Relaxed surfaces of CuMg2 (Fddd)

Miller indices refer to the conventional cell with roughly a = 5.2 Å, b = 8.9 Å, c = 18.1 Å. A slab's termination, or an adsorbate's site, needn't be the most stable one. Unless it was free, the lattice is the bulk crystal's, which may come from another functional.

A (001) slab (8 Cu and 16 Mg atoms), relaxed in r2SCAN with the first 12 atoms held:
24
Lattice="5.1852 0 0 -2.5573 4.5107 0 0 0 30.9973" pbc="T T F"
Mg 3.236 0.38 11.71
Mg 0.67 1.875 11.71
Mg -1.918 3.383 13.233
Cu -0.639 1.128 13.957
Cu 1.953 1.128 14.014
Mg 0.675 3.383 14.737
Mg 0.644 0.38 16.26
Mg 3.263 1.875 16.26
Mg 0.675 3.383 17.784
Cu -1.918 3.383 18.507
Cu -0.639 1.128 18.564
Mg 1.953 1.128 19.287
Mg 1.99 2.642 7.265
Mg -0.641 4.124 7.265
Mg -0.639 1.128 8.453
Cu 1.953 1.128 9.438
Cu 0.675 3.383 9.464
Mg -1.918 3.383 10.174
Mg -0.629 2.637 20.802
Mg 1.979 4.129 20.802
Mg 1.953 1.128 22.361
Cu 0.675 3.383 23.029
Cu -1.918 3.383 23.061
Mg -0.639 1.128 23.808

A (001) slab (16 Cu and 32 Mg atoms), relaxed in r2SCAN:
48
Lattice="5.2204 0 0 0 8.9606 0 0 0 32.5206" pbc="T T F"
Mg 3.216 2.563 7.325
Mg 0.699 4.157 7.325
Mg 0.658 1.13 8.598
Mg 3.257 5.591 8.598
Cu 1.958 7.84 9.44
Cu 3.237 1.077 9.466
Cu 4.568 3.36 9.452
Cu 0.678 5.644 9.466
Mg 4.568 7.84 10.144
Mg 1.958 3.36 10.23
Mg 1.948 0.369 11.71
Mg 4.554 1.858 11.71
Mg 4.581 4.862 11.71
Mg 1.968 6.351 11.71
Mg 1.958 3.36 13.24
Mg 4.568 7.84 13.206
Cu 0.65 1.116 13.961
Cu 4.568 3.36 14.003
Cu 3.266 5.604 13.961
Cu 1.958 7.84 14.004
Mg 3.264 1.115 14.742
Mg 0.651 5.605 14.742
Mg 0.655 2.608 16.257
Mg 3.26 4.112 16.257
Mg 3.26 7.089 16.264
Mg 0.655 8.592 16.264
Mg 3.264 1.125 17.778
Mg 0.651 5.595 17.778
Cu 1.958 3.36 18.516
Cu 4.568 7.84 18.518
Cu 0.65 1.124 18.56
Cu 3.266 5.596 18.56
Mg 4.568 3.36 19.315
Mg 1.958 7.84 19.281
Mg 4.554 0.382 20.81
Mg 1.948 1.871 20.81
Mg 1.968 4.85 20.81
Mg 4.581 6.339 20.81
Mg 1.958 7.84 22.29
Mg 4.568 3.36 22.376
Cu 3.237 1.164 23.054
Cu 1.958 3.36 23.08
Cu 0.678 5.557 23.054
Cu 4.568 7.84 23.069
Mg 0.658 1.11 23.922
Mg 3.257 5.61 23.922
Mg 0.699 7.044 25.195
Mg 3.216 8.637 25.195

A (011) slab (12 Cu and 24 Mg atoms), relaxed in r2SCAN:
36
Lattice="5.2204 0 0 0 10.1434 0 0 0 25.033" pbc="T T F"
Mg 0.661 2.139 7.183
Mg 1.949 7.211 7.183
Mg 3.325 0.053 7.635
Mg 4.506 5.124 7.635
Cu 3.297 2.712 7.663
Cu 4.534 7.784 7.663
Mg 1.951 4.459 9.145
Mg 0.659 9.531 9.145
Cu 1.971 1.692 9.48
Cu 0.639 6.764 9.48
Mg 4.608 2.427 9.875
Mg 3.223 7.499 9.875
Mg 3.276 0.08 11.177
Mg 4.555 5.152 11.177
Cu 0.663 0.764 11.518
Cu 1.947 5.835 11.518
Mg 1.973 3.126 11.821
Mg 0.637 8.198 11.821
Mg 4.584 2.443 13.212
Mg 3.247 7.515 13.212
Cu 3.273 4.806 13.515
Cu 4.557 9.877 13.515
Mg 1.945 0.418 13.856
Mg 0.666 5.489 13.856
Mg 1.997 3.142 15.158
Mg 0.613 8.214 15.158
Cu 4.582 3.877 15.553
Cu 3.249 8.948 15.553
Mg 4.561 1.11 15.888
Mg 3.269 6.182 15.888
Mg 1.896 0.445 17.398
Cu 0.687 2.857 17.37
Mg 0.714 5.517 17.398
Cu 1.923 7.929 17.37
Mg 3.271 3.43 17.85
Mg 4.56 8.502 17.85

A (101) slab (20 Cu and 40 Mg atoms), relaxed in r2SCAN:
60
Lattice="8.9606 0 0 0 9.4672 0 0 0 25.6263" pbc="T T F"
Cu 1.001 4.313 7.415
Cu 7.959 9.046 7.415
Mg 3.254 0.286 7.466
Mg 5.707 5.019 7.466
Mg 0.435 1.746 7.695
Mg 6.305 1.7 7.678
Mg 2.655 6.433 7.678
Mg 8.525 6.48 7.695
Mg 3.343 3.225 8.151
Mg 5.617 7.959 8.151
Cu 7.805 3.852 8.425
Cu 1.156 8.586 8.425
Cu 5.566 3.456 9.646
Cu 3.395 8.19 9.646
Mg 1.12 4.204 9.96
Mg 7.84 8.938 9.96
Mg 1.859 0.942 10.293
Mg 4.855 0.938 10.268
Mg 4.105 5.671 10.268
Mg 7.102 5.675 10.293
Mg 7.829 2.396 10.698
Mg 1.132 7.13 10.698
Cu 3.357 3.133 10.926
Cu 5.603 7.867 10.926
Cu 1.112 2.713 12.199
Cu 7.849 7.447 12.199
Mg 5.598 3.477 12.384
Mg 3.362 8.211 12.384
Mg 0.357 0.208 12.813
Mg 6.338 0.208 12.813
Mg 2.622 4.941 12.813
Mg 8.604 4.941 12.813
Mg 3.362 1.672 13.242
Mg 5.598 6.406 13.242
Cu 7.849 2.436 13.427
Cu 1.112 7.17 13.427
Cu 5.603 2.016 14.7
Cu 3.357 6.749 14.7
Mg 1.132 2.753 14.929
Mg 7.829 7.487 14.929
Mg 7.102 4.208 15.333
Mg 1.859 8.941 15.333
Mg 4.105 4.211 15.358
Mg 4.855 8.945 15.358
Mg 7.84 0.945 15.666
Mg 1.12 5.679 15.666
Cu 3.395 1.693 15.98
Cu 5.566 6.427 15.98
Cu 1.156 1.297 17.202
Cu 7.805 6.031 17.202
Mg 5.617 1.924 17.475
Mg 3.343 6.658 17.475
Mg 2.655 3.449 17.948
Mg 8.525 3.403 17.931
Mg 0.435 8.137 17.931
Mg 6.305 8.183 17.948
Mg 3.254 0.13 18.16
Cu 7.959 0.837 18.211
Mg 5.707 4.864 18.16
Cu 1.001 5.57 18.211

A (013) slab (20 Cu and 40 Mg atoms), relaxed in r2SCAN:
60
Lattice="5.2204 0 0 0 16.2318 0 0 0 25.6706" pbc="T T F"
Cu 0.76 4.785 7.396
Cu 4.46 12.901 7.396
Mg 1.928 0.648 7.474
Mg 3.292 8.764 7.474
Mg 3.355 5.38 7.593
Mg 1.865 13.496 7.593
Mg 4.6 2.552 7.732
Mg 0.621 10.668 7.732
Mg 0.673 7.353 8.163
Mg 4.548 15.469 8.163
Cu 2.061 3.061 8.434
Cu 3.159 11.177 8.434
Cu 3.339 1.139 9.682
Cu 1.882 9.254 9.682
Mg 0.682 4.931 9.957
Mg 4.538 13.047 9.957
Mg 0.708 1.616 10.293
Mg 3.253 6.976 10.273
Mg 4.513 9.732 10.293
Mg 1.968 15.092 10.273
Mg 3.289 3.662 10.732
Mg 1.931 11.777 10.732
Cu 0.62 7.446 10.947
Cu 4.6 15.561 10.947
Cu 4.551 5.553 12.196
Cu 0.669 13.669 12.196
Mg 3.286 1.209 12.418
Mg 1.934 9.325 12.418
Mg 1.946 6 12.818
Mg 3.274 14.116 12.818
Mg 0.664 3.278 12.853
Mg 4.556 11.394 12.853
Mg 4.544 8.07 13.252
Mg 0.676 16.186 13.252
Cu 3.28 3.726 13.474
Cu 1.941 11.841 13.474
Cu 1.99 1.833 14.724
Cu 3.23 9.949 14.724
Mg 4.541 5.617 14.939
Mg 0.679 13.733 14.939
Mg 4.578 2.303 15.398
Mg 1.903 7.662 15.378
Mg 0.643 10.419 15.398
Mg 3.318 15.778 15.378
Mg 1.928 4.348 15.714
Mg 3.292 12.463 15.714
Cu 0.729 0.024 15.989
Cu 4.492 8.14 15.989
Cu 0.549 6.217 17.237
Cu 4.671 14.333 17.237
Mg 1.937 1.925 17.507
Mg 3.283 10.041 17.507
Mg 3.231 6.726 17.938
Mg 1.989 14.842 17.938
Mg 4.475 3.899 18.078
Mg 0.745 12.015 18.078
Mg 4.538 0.514 18.196
Mg 0.682 8.63 18.196
Cu 1.85 4.494 18.275
Cu 3.371 12.609 18.275

A (111) slab (12 Cu and 24 Mg atoms), relaxed in r2SCAN:
36
Lattice="5.1852 0 0 -1.314 9.3756 0 0 0 27.093" pbc="T T F"
Mg 3.863 0.74 7.332
Mg 3.893 3.82 7.879
Mg 2.512 6.834 7.889
Cu 1.323 4.477 8.294
Mg 1.28 1.88 8.777
Cu 1.233 8.849 9.144
Cu 3.896 8.808 9.116
Mg -0.03 6.47 9.373
Cu 0.019 3.883 10.297
Mg 3.908 1.496 10.412
Mg 2.64 4.626 10.519
Mg 2.593 7.589 11.16
Mg -0.002 9.016 11.514
Mg 1.331 2.578 12.267
Mg 0.03 5.718 12.286
Cu 3.928 3.292 12.461
Mg 3.919 0.755 13.344
Cu 1.334 7.723 13.546
Cu 3.922 7.773 13.547
Mg 2.651 5.365 13.749
Cu 2.642 2.828 14.632
Mg 1.355 0.402 14.807
Mg 0.053 3.542 14.826
Mg 0.073 6.48 15.579
Mg 2.663 7.907 15.933
Mg 3.93 1.494 16.574
Mg 2.661 4.624 16.681
Cu 1.365 2.237 16.796
Mg 0.101 9.026 17.72
Cu 4.023 6.647 17.949
Cu 1.36 6.688 17.977
Mg 0.104 4.24 18.316
Cu 0.062 1.643 18.799
Mg 2.676 2.301 19.214
Mg 2.744 8.662 19.204
Mg 2.706 5.38 19.761

A (010) slab (12 Cu and 24 Mg atoms), relaxed in r2SCAN:
36
Lattice="5.2204 0 0 -2.6102 9.1003 0 0 0 27.0309" pbc="T T F"
Mg -1.958 6.825 7.138
Mg 1.993 0.636 7.835
Mg 1.923 3.914 7.835
Cu -0.704 4.689 8.053
Cu 2.009 8.961 8.053
Mg 0.653 6.825 8.667
Mg -0.653 2.275 9.088
Cu 3.289 0.042 10.152
Cu 0.627 4.508 10.152
Mg 3.209 5.315 10.192
Mg -1.903 8.336 10.192
Mg 1.958 2.275 10.844
Mg 0.653 6.825 11.632
Mg 4.573 0.753 12.391
Mg -0.658 3.797 12.391
Cu 1.946 4.564 12.398
Cu -0.641 9.087 12.398
Mg -1.958 6.825 13.176
Mg 1.958 2.275 13.855
Cu 0.641 0.013 14.633
Cu 3.274 4.537 14.633
Mg 0.658 5.303 14.64
Mg 0.647 8.347 14.64
Mg -0.653 2.275 15.399
Mg -1.958 6.825 16.186
Mg 1.903 0.764 16.838
Mg 2.012 3.786 16.838
Cu -0.627 4.593 16.879
Cu 1.932 9.058 16.879
Mg 0.653 6.825 17.943
Mg -0.653 2.275 18.364
Cu 3.211 0.139 18.978
Cu 0.704 4.411 18.978
Mg 3.298 5.187 19.196
Mg -1.993 8.464 19.196
Mg 1.958 2.275 19.893

A (012) slab (16 Cu and 32 Mg atoms), relaxed in r2SCAN:
48
Lattice="5.2204 0 0 -2.6102 12.7713 0 0 0 26.5697" pbc="T T F"
Mg 0.72 8.111 7.269
Mg -1.98 10.154 7.293
Cu 3.364 4.165 7.911
Cu 0.656 10.605 7.926
Mg 0.736 4.791 7.999
Mg 3.311 6.844 8.201
Mg 4.512 0.088 8.62
Mg 1.955 2.043 8.647
Cu 4.648 2.661 9.255
Cu -0.693 9.009 9.343
Mg -0.69 11.744 9.834
Mg 1.953 9.569 9.926
Mg 0.66 6.867 10.321
Mg 3.291 4.806 10.402
Cu 0.656 1.07 10.835
Cu 3.26 7.46 10.908
Mg 3.265 1.648 11.349
Mg 0.667 3.734 11.403
Mg -0.666 9.633 11.978
Mg 1.944 11.782 11.977
Cu 1.951 5.869 12.481
Cu -0.657 12.324 12.49
Mg -0.653 6.448 13.02
Mg 1.956 8.545 13.043
Mg 0.654 1.676 13.527
Mg 3.263 3.773 13.55
Cu 0.659 4.352 14.089
Cu 0.657 10.668 14.08
Mg 3.276 0.587 14.592
Mg -1.944 11.21 14.593
Mg 1.943 6.486 15.167
Mg -0.655 8.573 15.22
Cu 4.571 2.761 15.661
Cu 1.954 9.151 15.735
Mg 1.95 3.353 16.249
Mg -0.681 5.415 16.168
Mg 0.657 0.652 16.644
Mg 0.69 11.248 16.735
Cu 3.303 1.212 17.227
Cu 3.182 7.56 17.314
Mg 0.655 8.177 17.922
Mg -1.902 10.133 17.95
Mg 4.52 3.377 18.369
Mg 1.875 5.43 18.571
Cu -0.656 12.387 18.644
Cu -0.754 6.055 18.659
Mg 4.591 0.067 19.277
Mg 1.89 2.11 19.3

A (100) slab (16 Cu and 32 Mg atoms), relaxed in r2SCAN:
48
Lattice="8.9606 0 0 -4.4803 9.1003 0 0 0 23.4557" pbc="T T F"
Mg -1.795 6.722 7.11
Mg 4.035 6.928 7.11
Mg 1.235 5.365 7.213
Mg 1.005 8.285 7.213
Cu 5.452 4.69 7.384
Cu -3.212 8.96 7.384
Mg 1.835 2.298 8.293
Mg 4.885 2.252 8.293
Mg 7.868 0.722 8.398
Mg -1.148 3.828 8.398
Cu 3.398 0.005 8.501
Cu 3.322 4.545 8.501
Cu 5.632 0.043 9.741
Cu 1.088 4.507 9.741
Mg 5.598 5.318 9.843
Mg -0.38 6.833 9.795
Mg 2.62 6.818 9.795
Mg -3.357 8.333 9.843
Mg 0.375 2.257 11.004
Mg 6.346 2.293 11.004
Mg 3.371 0.762 11.083
Mg 3.35 3.788 11.083
Cu -1.118 4.579 11.062
Cu 3.358 9.072 11.062
Cu 1.123 0.029 12.393
Cu 5.598 4.522 12.393
Mg 1.13 5.312 12.373
Mg 1.11 8.338 12.373
Mg -1.865 6.807 12.451
Mg 4.106 6.843 12.451
Mg 7.838 0.768 13.613
Mg -1.117 3.783 13.613
Mg 1.86 2.283 13.661
Mg 4.86 2.267 13.661
Cu 3.392 4.593 13.715
Cu -1.152 9.057 13.715
Cu 1.158 4.556 14.954
Cu 1.082 9.095 14.954
Mg 5.628 5.272 15.058
Mg -3.388 8.378 15.058
Mg -0.405 6.848 15.163
Mg 2.645 6.802 15.163
Cu 7.692 0.14 16.071
Cu -0.972 4.41 16.071
Mg 3.475 0.815 16.242
Mg 3.245 3.735 16.242
Mg 0.445 2.172 16.346
Mg 6.275 2.378 16.346

A (133) slab (20 Cu and 40 Mg atoms), relaxed in r2SCAN:
60
Lattice="9.0217 0 0 2.225 9.8964 0 0 0 25.649" pbc="T T F"
Mg 3.425 4.641 7.244
Mg 6.347 6.02 7.747
Mg 9.542 6.038 7.675
Cu 10.069 8.676 7.684
Mg 5.821 9.24 7.738
Mg 0.512 0.839 8.173
Cu 1.286 3.479 8.232
Cu 5.564 3.481 8.233
Mg 6.385 0.881 8.262
Mg 3.372 7.517 8.321
Cu 7.923 8.032 8.601
Mg 3.422 2.124 8.924
Mg 7.941 3.574 9.315
Cu 5.629 7.63 9.841
Mg 1.906 5.054 10.187
Mg 4.92 5.051 10.197
Mg 10.168 8.308 10.208
Cu 1.165 2.372 10.43
Cu 5.696 2.414 10.444
Mg 7.92 6.366 10.699
Mg 4.149 9.714 10.722
Mg 7.21 9.687 10.697
Cu 3.407 7.104 11.028
Mg 7.941 1.24 11.316
Mg 3.442 2.582 11.909
Cu 10.173 6.604 12.271
Mg 6.432 3.957 12.533
Mg 9.449 3.979 12.506
Mg 5.688 7.271 12.516
Cu 5.695 1.348 12.816
Cu 1.183 1.417 12.832
Mg 3.415 5.391 13.133
Mg 2.671 8.705 13.116
Mg 8.675 8.683 13.143
Cu 7.951 6.058 13.378
Mg 3.436 0.183 13.74
Mg 7.958 1.525 14.333
Cu 5.695 5.558 14.621
Mg 4.953 2.948 14.927
Mg 1.893 2.975 14.952
Mg 10.205 6.295 14.95
Cu 1.182 0.351 15.205
Cu 5.713 0.393 15.219
Mg 7.956 4.354 15.441
Mg 4.183 7.611 15.452
Mg 7.197 7.608 15.462
Cu 3.474 5.032 15.808
Mg 10.184 9.087 16.334
Mg 3.456 0.641 16.725
Cu 1.18 4.63 17.048
Mg 5.731 5.145 17.328
Mg 0.493 1.884 17.387
Cu 3.539 9.181 17.416
Cu 7.817 9.183 17.417
Mg 6.366 1.927 17.476
Mg 3.282 3.421 17.911
Mg 2.756 6.641 17.902
Cu 8.056 3.986 17.965
Mg 8.583 6.623 17.974
Mg 5.677 8.021 18.405

A (113) slab (12 Cu and 24 Mg atoms), relaxed in r2SCAN with the first 12 atoms held:
36
Lattice="5.1852 0 0 1.2433 11.34 0 0 0 24.7061" pbc="T T F"
Mg 3.924 11.311 10.78
Mg 1.336 9.189 11.081
Mg 2.676 3.3 11.376
Mg 5.273 1.178 11.677
Cu 3.96 5.595 12.15
Mg 3.955 8.297 12.281
Mg 1.367 6.175 12.582
Cu 2.646 10.546 13.021
Cu 5.238 10.592 13.055
Mg 5.273 3.623 13.495
Mg 2.685 1.501 13.796
Cu 2.681 4.203 13.926
Mg 5.283 2.677 7.247
Mg 2.684 0.764 7.487
Mg 5.289 5.972 7.777
Mg 2.689 3.919 8.072
Mg 1.336 10.963 8.61
Cu 1.236 8.276 8.684
Mg 3.875 8.95 8.71
Cu 3.993 1.914 9.438
Cu 1.374 1.949 9.455
Mg 2.658 6.348 9.848
Mg 5.254 4.217 10.181
Cu 5.197 6.918 10.309
Mg 1.354 8.61 14.368
Mg 3.956 6.46 14.697
Mg 0.13 0.588 14.915
Mg 3.946 9.854 15.317
Cu 1.417 2.919 15.743
Mg 1.383 5.545 16.022
Mg 3.987 3.58 16.257
Cu 5.249 7.85 16.548
Cu 2.648 7.886 16.563
Mg 2.708 0.972 17.186
Cu 5.313 1.492 17.253
Mg 1.316 10.125 17.347

A (131) slab (16 Cu and 32 Mg atoms), relaxed in r2SCAN:
48
Lattice="9.0217 0 0 -2.2656 9.1921 0 0 0 24.5784" pbc="T T F"
Cu 1.152 4.125 7.447
Mg 3.57 0.342 7.973
Mg 0.494 1.643 7.996
Cu 5.543 8.804 8.016
Mg 6.394 1.844 8.124
Mg 3.524 3.365 8.284
Mg 7.846 4.725 8.493
Mg 1.882 6.344 8.652
Mg 4.995 6.279 8.661
Mg -1.115 7.819 8.902
Cu 3.407 8.486 9.085
Cu 1.175 3.802 9.762
Cu 5.684 3.875 9.771
Cu 1.143 8.36 10.339
Mg 5.693 9.104 10.538
Mg 1.928 1.404 10.689
Mg 4.963 1.413 10.697
Mg 7.933 2.92 10.902
Mg 3.441 4.433 11.101
Mg 0.433 5.932 11.269
Mg 6.422 5.944 11.313
Mg 3.423 7.442 11.549
Cu -1.074 8.157 11.621
Cu 1.186 3.518 12.274
Cu 5.692 3.48 12.304
Cu 5.686 8.034 12.957
Mg 1.189 8.749 13.029
Mg 0.456 1.055 13.265
Mg 6.445 1.067 13.309
Mg 3.437 2.565 13.477
Mg 7.967 4.079 13.676
Mg 1.915 5.585 13.881
Mg 4.95 5.594 13.889
Mg -1.081 7.087 14.04
Cu 3.47 7.831 14.239
Cu 1.194 3.124 14.808
Cu 5.703 3.197 14.817
Cu 1.205 7.704 15.494
Mg 5.728 8.372 15.676
Mg 1.883 0.72 15.918
Mg 4.996 0.654 15.927
Mg 8.054 2.273 16.086
Mg 3.354 3.633 16.294
Mg 0.484 5.154 16.455
Mg 6.384 5.356 16.582
Mg 3.308 6.656 16.606
Cu -0.93 7.387 16.562
Cu 5.726 2.874 17.131

A (115) slab (32 Cu and 64 Mg atoms), relaxed in r2SCAN:
96
Lattice="5.1852 0 0 2.416 28.9814 0 0 0 25.6954" pbc="T T F"
Cu 1.338 5.721 7.39
Cu 3.929 5.695 7.373
Mg 5.243 1.513 7.849
Mg 3.899 16.031 7.847
Mg 2.641 3.425 7.966
Mg 6.491 17.903 8.067
Cu 1.259 12.032 8.153
Cu 5.046 26.498 8.175
Mg 3.866 12.614 8.254
Mg 2.463 27.09 8.287
Mg 5.205 7.847 8.373
Mg 2.608 9.813 8.598
Mg 3.869 22.288 8.568
Mg 6.39 24.261 8.633
Mg 2.657 0.157 8.66
Mg 1.309 14.67 8.669
Mg 3.892 19.001 9.15
Mg 5.233 4.409 9.25
Cu 5.149 10.328 9.253
Cu 3.746 24.802 9.282
Mg 6.451 20.997 9.375
Mg 2.623 6.619 9.463
Cu 1.374 2.181 10.026
Cu 3.916 2.207 10.042
Cu 5.187 16.705 10.028
Cu 2.599 16.736 10.053
Cu 3.902 8.604 10.692
Mg 1.277 12.371 10.658
Cu 2.465 23.056 10.713
Mg 5.038 26.865 10.675
Mg 3.886 14.442 10.778
Mg 2.456 28.925 10.808
Mg 2.632 4.228 11.325
Mg 1.314 9.086 11.255
Mg 6.455 18.727 11.327
Mg 5.08 23.564 11.295
Mg 3.9 11.181 11.506
Mg 3.823 20.831 11.543
Mg 2.472 25.653 11.51
Mg 5.212 6.373 11.565
Mg 2.645 0.902 12.037
Mg 1.297 15.41 12.003
Cu 2.612 6.82 12.132
Cu 6.404 21.297 12.119
Mg 5.239 3.028 12.28
Mg 3.883 17.545 12.279
Cu 2.624 13.179 12.815
Cu 6.384 27.644 12.843
Cu 5.159 13.217 12.852
Cu 3.734 27.682 12.88
Mg 3.888 8.851 13.415
Mg 2.474 23.316 13.416
Cu 1.33 5.06 13.563
Cu 5.139 19.564 13.577
Mg 1.296 10.978 13.658
Mg 5.061 25.452 13.692
Mg 3.915 5.507 14.131
Mg 5.227 0.698 14.19
Mg 3.886 15.208 14.185
Mg 2.535 20.03 14.152
Mg 2.628 2.793 14.441
Mg 1.31 7.651 14.37
Mg 6.463 17.298 14.401
Mg 5.088 22.134 14.368
Mg 3.901 11.936 14.888
Mg 2.472 26.42 14.918
Cu 5.225 3.275 15.004
Mg 1.32 13.996 15.02
Cu 3.893 17.806 14.982
Mg 5.081 28.491 15.037
Cu 3.758 24.125 15.642
Cu 2.568 9.699 15.67
Cu 5.211 9.673 15.653
Cu 6.356 24.157 15.667
Mg 1.319 5.261 16.232
Mg 5.092 19.864 16.32
Cu 3.978 1.552 16.443
Mg 3.894 7.471 16.446
Cu 2.612 16.06 16.414
Mg 2.466 21.86 16.546
Mg 1.285 11.723 17.036
Mg 5.049 26.191 17.026
Mg 1.334 2.067 17.098
Mg 5.153 16.6 17.063
Mg 2.489 18.573 17.127
Mg 3.922 4.033 17.323
Mg 3.895 13.772 17.408
Mg 2.492 28.248 17.442
Cu 1.312 14.363 17.52
Cu 5.099 28.829 17.542
Mg 5.052 22.958 17.628
Mg 1.301 8.454 17.729
Mg 3.884 10.367 17.846
Mg 2.459 24.831 17.849
Cu 2.604 6.159 18.305
Cu 5.198 6.185 18.322

A (130) slab (32 Cu and 64 Mg atoms), relaxed in r2SCAN:
96
Lattice="9.0217 0 0 0 18.2006 0 0 0 25.9863" pbc="T T F"
Cu 3.404 13.737 7.568
Mg 2.749 16.09 8.428
Mg 1.286 9.937 8.543
Mg 7.276 11.333 8.49
Mg 4.135 11.404 8.455
Mg 1.081 12.963 8.51
Mg 5.785 14.298 8.49
Mg 8.658 15.84 8.532
Mg 5.814 17.333 8.552
Cu 5.685 4.502 8.664
Cu 5.587 9.268 8.672
Cu 1.036 18.082 8.673
Mg 6.393 2.187 9.622
Mg 0.47 2.308 9.587
Mg 3.319 3.866 9.621
Mg 8.015 5.249 9.634
Mg 4.973 6.87 9.56
Mg 3.4 0.736 9.684
Mg 1.863 6.837 9.659
Mg 7.916 8.384 9.689
Cu 7.924 0.028 9.777
Cu 3.409 9.062 9.755
Cu 7.938 13.605 9.902
Cu 3.423 13.702 9.917
Cu 1.163 4.534 10.969
Cu 5.679 4.579 10.998
Cu 1.15 9.099 11.04
Cu 5.655 18.193 11.038
Mg 5.694 9.873 11.128
Mg 2.732 11.351 11.113
Mg 8.721 11.377 11.13
Mg 4.183 15.938 11.13
Mg 7.216 15.924 11.121
Mg 1.185 17.422 11.126
Mg 5.692 12.904 11.157
Mg 1.163 14.395 11.159
Mg 4.926 2.282 12.241
Mg 7.947 3.77 12.239
Mg 3.406 5.327 12.237
Mg 0.401 6.802 12.246
Cu 3.428 0.029 12.332
Mg 7.937 0.736 12.347
Mg 1.898 2.269 12.259
Mg 6.398 6.858 12.268
Mg 3.424 8.363 12.343
Cu 7.947 9.073 12.326
Cu 3.437 13.636 12.441
Cu 7.947 13.661 12.472
Cu 5.687 4.54 13.514
Cu 1.175 4.564 13.545
Mg 1.188 9.837 13.644
Mg 5.697 17.465 13.639
Cu 5.687 9.128 13.66
Mg 7.236 11.342 13.718
Mg 4.211 11.399 13.74
Mg 1.206 12.874 13.749
Mg 5.687 14.43 13.748
Mg 2.714 15.932 13.727
Mg 8.708 15.919 13.745
Cu 1.184 18.172 13.654
Mg 3.45 3.806 14.827
Mg 7.942 5.297 14.829
Cu 7.979 0.008 14.949
Mg 3.427 0.779 14.861
Mg 0.429 2.262 14.856
Mg 6.418 2.277 14.865
Mg 1.88 6.849 14.874
Mg 4.913 6.823 14.856
Mg 7.94 8.328 14.858
Cu 3.462 9.102 14.946
Cu 7.955 13.622 14.988
Cu 3.449 13.667 15.018
Cu 1.19 4.499 16.069
Cu 5.696 4.595 16.085
Cu 1.204 9.138 16.231
Cu 5.71 18.173 16.209
Mg 5.718 9.816 16.297
Mg 2.749 11.363 16.327
Mg 1.212 17.464 16.302
Mg 8.661 11.33 16.426
Mg 5.619 12.952 16.352
Mg 1.293 14.335 16.365
Mg 4.142 15.893 16.399
Mg 7.241 16.014 16.364
Cu 3.577 0.118 17.313
Cu 8.047 8.932 17.315
Cu 7.949 13.699 17.322
Mg 7.82 0.868 17.434
Mg 3.327 8.263 17.443
Mg 4.976 2.36 17.454
Mg 7.849 3.903 17.496
Mg 3.531 5.238 17.477
Mg 0.477 6.797 17.532
Mg 6.358 6.868 17.496
Mg 1.864 2.111 17.559
Cu 1.208 4.464 18.419
